Relaxed structures from a DFT study of Mo substituting for Al at the Σ5 (210)[001] symmetric tilt grain boundary in L12 Al3Sc

They can include metastable forms and reference structures, such as a clean host or a free molecule. Learned potentials proposed many of the starting structures, and made any amorphous part.

A bicrystal and its third vector (Al125MoSc42), relaxed in r2SCAN:
168
Lattice="12.2598 0 0 0 9.1379 0.0123 0 0.0355 26.3467" pbc="T T T"
Al 2.045 1.538 0.21
Al 6.13 1.537 0.213
Al 10.215 1.538 0.21
Sc 0 8.484 0.867
Sc 4.089 8.477 0.87
Sc 8.171 8.477 0.87
Al 2.046 4.009 1.26
Al 6.13 4.008 1.263
Al 10.214 4.009 1.26
Al 0 2.272 1.916
Al 4.088 2.272 1.925
Al 8.172 2.272 1.925
Al 2.045 6.932 2.252
Al 6.13 6.93 2.255
Al 10.218 6.931 2.251
Al 2.045 0.465 2.855
Al 6.13 0.465 2.865
Al 10.216 0.466 2.856
Sc 0 5.032 2.956
Sc 4.09 5.033 2.964
Sc 8.17 5.033 2.964
Al -0.001 7.8 3.818
Al 4.086 7.801 3.828
Al 8.172 7.8 3.828
Al 2.043 3.207 3.874
Al 6.129 3.208 3.884
Al 10.214 3.207 3.874
Sc -0.001 1.393 4.729
Sc 4.086 1.393 4.747
Sc 8.171 1.393 4.747
Al 2.042 5.935 4.804
Al 6.129 5.936 4.812
Al 10.217 5.934 4.804
Al 2.04 8.69 5.629
Al 10.217 8.691 5.63
Al -0.001 4.125 5.675
Al 4.088 4.124 5.699
Al 8.168 4.123 5.699
Al 6.129 8.694 5.655
Al 2.05 2.288 6.594
Al 6.129 2.297 6.6
Al 10.207 2.288 6.594
Sc -0.001 6.871 6.593
Sc 4.082 6.87 6.6
Sc 8.176 6.869 6.6
Al -0.001 0.467 7.468
Al 4.082 0.471 7.511
Al 8.175 0.471 7.511
Al 6.13 5.039 7.55
Al 2.052 5.042 7.555
Al 10.207 5.042 7.554
Sc 4.096 3.199 8.444
Sc 8.162 3.199 8.444
Sc 12.258 3.21 8.372
Al 2.048 7.824 8.38
Al 6.128 7.797 8.401
Al 10.209 7.824 8.38
Al 6.129 1.385 9.325
Al -0.001 5.917 9.339
Al 1.988 1.423 9.351
Al 10.268 1.422 9.353
Al 4.092 5.923 9.363
Al 8.164 5.924 9.362
Sc 12.258 8.655 10.214
Al 6.128 4.121 10.324
Sc 4.073 8.698 10.268
Sc 8.182 8.698 10.268
Al 1.969 4.056 10.356
Al 10.289 4.056 10.355
Al 2.05 6.758 10.903
Al 6.127 6.789 10.925
Al 10.204 6.757 10.902
Mo 12.258 2.319 11.152
Al 4.068 2.343 11.279
Al 8.19 2.342 11.278
Al 6.128 0.64 11.918
Al 1.97 0.698 11.902
Al 10.286 0.698 11.902
Sc 4.089 5.244 12.307
Sc 8.17 5.245 12.306
Sc 12.258 5.311 12.323
Al 1.834 3.089 12.923
Al 10.421 3.089 12.922
Al 6.128 3.092 12.96
Al 2.07 7.685 13.337
Al 10.189 7.684 13.336
Al 6.129 7.672 13.354
Sc 4.083 0.755 14.022
Sc 8.173 0.754 14.023
Sc 12.257 0.773 14.029
Al 2.054 5.199 14.409
Al 6.13 5.205 14.419
Al 10.207 5.197 14.41
Al -0.001 6.945 15.057
Al 4.08 6.943 15.071
Al 8.177 6.942 15.071
Al 2.052 2.302 15.406
Al 6.13 2.29 15.423
Al 10.207 2.303 15.406
Al 2.045 8.762 16.011
Al 6.13 8.756 16.007
Al 10.216 8.764 16.012
Sc -0.001 4.192 16.123
Sc 4.095 4.197 16.137
Sc 8.164 4.196 16.138
Al -0.001 1.431 16.983
Al 4.08 1.425 16.983
Al 8.179 1.425 16.984
Al 2.043 6.018 17.027
Al 6.131 6.019 17.041
Al 10.218 6.017 17.029
Sc 0 7.832 17.887
Sc 4.086 7.83 17.893
Sc 8.173 7.83 17.892
Al 2.043 3.288 17.963
Al 6.13 3.296 17.973
Al 10.217 3.288 17.963
Al 2.041 0.532 18.798
Al 6.13 0.53 18.798
Al 10.218 0.531 18.799
Al -0.001 5.105 18.852
Al 4.085 5.105 18.86
Al 8.172 5.105 18.86
Sc 0 2.363 19.756
Sc 4.086 2.359 19.753
Sc 8.173 2.361 19.753
Al 2.041 6.931 19.75
Al 6.129 6.93 19.753
Al 10.216 6.932 19.751
Al -0.001 8.757 20.647
Al 4.085 8.755 20.646
Al 8.175 8.755 20.646
Al 2.043 4.188 20.709
Al 6.129 4.19 20.708
Al 10.215 4.188 20.708
Al 2.043 1.429 21.54
Al 6.13 1.427 21.538
Al 10.216 1.429 21.54
Sc -0.001 6.027 21.608
Sc 4.084 6.028 21.608
Sc 8.173 6.028 21.608
Al 4.087 3.295 22.522
Al 8.172 3.296 22.521
Al 12.258 3.296 22.525
Al 2.041 7.843 22.467
Al 6.128 7.84 22.467
Al 10.214 7.843 22.467
Sc 0 0.527 23.382
Sc 4.087 0.527 23.381
Sc 8.172 0.527 23.38
Al 2.042 5.099 23.489
Al 6.127 5.101 23.488
Al 10.213 5.1 23.488
Al 2.044 2.426 24.095
Al 6.129 2.424 24.096
Al 10.214 2.426 24.095
Al 0 6.91 24.428
Al 4.089 6.909 24.423
Al 8.171 6.909 24.423
Al 6.13 8.649 25.086
Al 2.045 8.65 25.086
Al 10.215 8.65 25.086
Sc 0 3.98 25.479
Sc 4.09 3.979 25.476
Sc 8.17 3.979 25.476
Al 2.047 6.176 26.138
Al 6.13 6.175 26.14
Al 10.213 6.176 26.138
